Relaxed structures: Al0.75Ga0.25As0.875P0.125/In0.1875Al0.8125As0.3125P0.6875 on GaAs0.3125P0.6875(001)

Each layer is strained to the substrate's lattice, and an alloy is one quasirandom cell.

Bulk Al0.75Ga0.25As0.875P0.125, strained in its (001) plane (12 Al, 14 As, 4 Ga and 2 P atoms), relaxed in r2SCAN+rVV10:
32
Lattice="7.7824 0 0 0 7.7824 0 0 0 11.5232" pbc="T T T"
Al -0.001 7.776 0.724
Ga 3.891 7.781 0.719
Al 3.931 3.892 0.765
Al 7.742 3.9 0.766
As 1.951 3.903 2.173
P 5.83 3.903 2.174
As 1.949 7.772 2.174
As 5.832 7.772 2.174
Al 1.947 1.948 3.6
Al 5.834 1.987 3.563
Al 1.991 5.835 3.643
Al 5.791 5.797 3.605
As 3.899 1.951 5.031
As 7.773 1.951 5.029
P 3.9 5.829 5.037
As 7.773 5.833 5.024
Ga 3.889 3.93 6.448
Ga 3.899 7.741 6.439
Al 7.78 3.895 6.476
Al 7.778 7.779 6.469
As 1.95 3.891 7.911
As 5.829 3.897 7.91
As 1.953 7.778 7.91
As 5.833 7.779 7.909
Al 1.956 1.948 9.367
Al 5.828 1.945 9.354
Ga 1.953 5.829 9.369
Al 5.835 5.839 9.356
As 3.898 1.96 10.818
As 7.776 1.956 10.813
As 3.903 5.823 10.815
As 7.774 5.828 10.809

A superlattice of the two layers (39 Al, 26 As, 5 Ga, 4 In and 22 P atoms), relaxed in r2SCAN:
96
Lattice="7.7824 0 0 0 7.7824 0 0 0 34.378" pbc="T T T"
Al 7.742 3.916 0.699
Ga 3.889 7.74 0.678
Al 7.78 7.762 0.656
Al 3.93 3.944 0.753
As 1.936 3.918 2.139
P 5.845 3.917 2.138
As 1.939 7.758 2.129
As 5.84 7.763 2.127
Al 5.837 1.988 3.515
Al 1.944 1.947 3.553
Al 1.981 5.838 3.622
Al 5.803 5.801 3.58
As 7.774 1.95 4.994
As 3.899 1.952 4.99
P 3.901 5.831 5.007
As 7.773 5.835 5.016
Ga 3.891 3.929 6.423
Ga 3.901 7.745 6.415
Al 7.778 0.003 6.451
Al 7.781 3.89 6.459
As 1.953 -0.001 7.894
As 1.952 3.889 7.898
As 5.83 3.895 7.899
As 5.835 7.78 7.895
Al 5.839 5.841 9.35
Al 1.955 1.947 9.362
Al 5.831 1.943 9.35
Ga 1.95 5.832 9.361
As 3.899 1.951 10.813
As 7.778 1.955 10.821
As 3.904 5.831 10.811
As 7.774 5.828 10.818
Ga 3.892 0 12.262
Al 3.931 3.889 12.271
Al 7.744 3.897 12.307
Al 0.001 7.776 12.268
As 1.972 3.896 13.7
P 5.812 3.898 13.699
As 1.95 7.775 13.728
As 5.835 7.774 13.728
Al 5.814 1.998 15.116
Al 5.772 5.783 15.145
Al 1.97 1.957 15.159
Al 2.016 5.823 15.183
As 7.773 2.048 16.547
As 7.777 5.73 16.513
As 3.904 1.936 16.634
P 3.903 5.839 16.62
Al 3.891 3.935 18.035
Al 0.004 3.909 18.094
Al 3.904 7.732 18.074
In 7.771 7.761 18.085
P 1.971 3.912 19.436
P 5.815 3.919 19.425
P 2.047 7.758 19.54
P 5.736 7.751 19.563
Al 1.956 1.97 20.813
Al 5.834 1.984 20.798
Al 1.978 5.806 20.885
Al 5.806 5.791 20.898
P 7.776 2.051 22.126
P 0.005 5.73 22.201
As 3.907 1.96 22.277
P 3.886 5.812 22.318
In 7.753 0.028 23.631
Al 0.021 3.859 23.65
Al 3.866 3.909 23.725
Al 3.914 7.753 23.69
P 1.933 3.783 25.053
As 5.845 3.883 25.145
As 2.026 0.106 25.172
As 5.753 -0.001 25.275
Al 1.97 2.027 26.638
In 1.936 5.762 26.605
Al 5.807 1.985 26.684
Al 5.848 5.793 26.657
P 0.009 2.056 27.979
P 3.876 1.977 28.096
P 7.696 5.728 28.073
As 3.974 5.824 28.196
In 7.779 0.019 29.479
Al 3.888 0.072 29.544
Al 7.764 3.873 29.495
Al 3.899 3.833 29.575
P 1.918 3.886 30.892
P 5.856 3.869 30.918
P 2.021 0.009 30.986
P 5.756 0.022 30.982
Al 1.901 1.973 32.3
Al 5.876 1.958 32.313
Al 1.955 5.813 32.303
Al 5.822 5.825 32.289
As 3.889 1.982 33.705
P 7.78 1.957 33.713
P 3.896 5.809 33.68
P 7.773 5.829 33.654
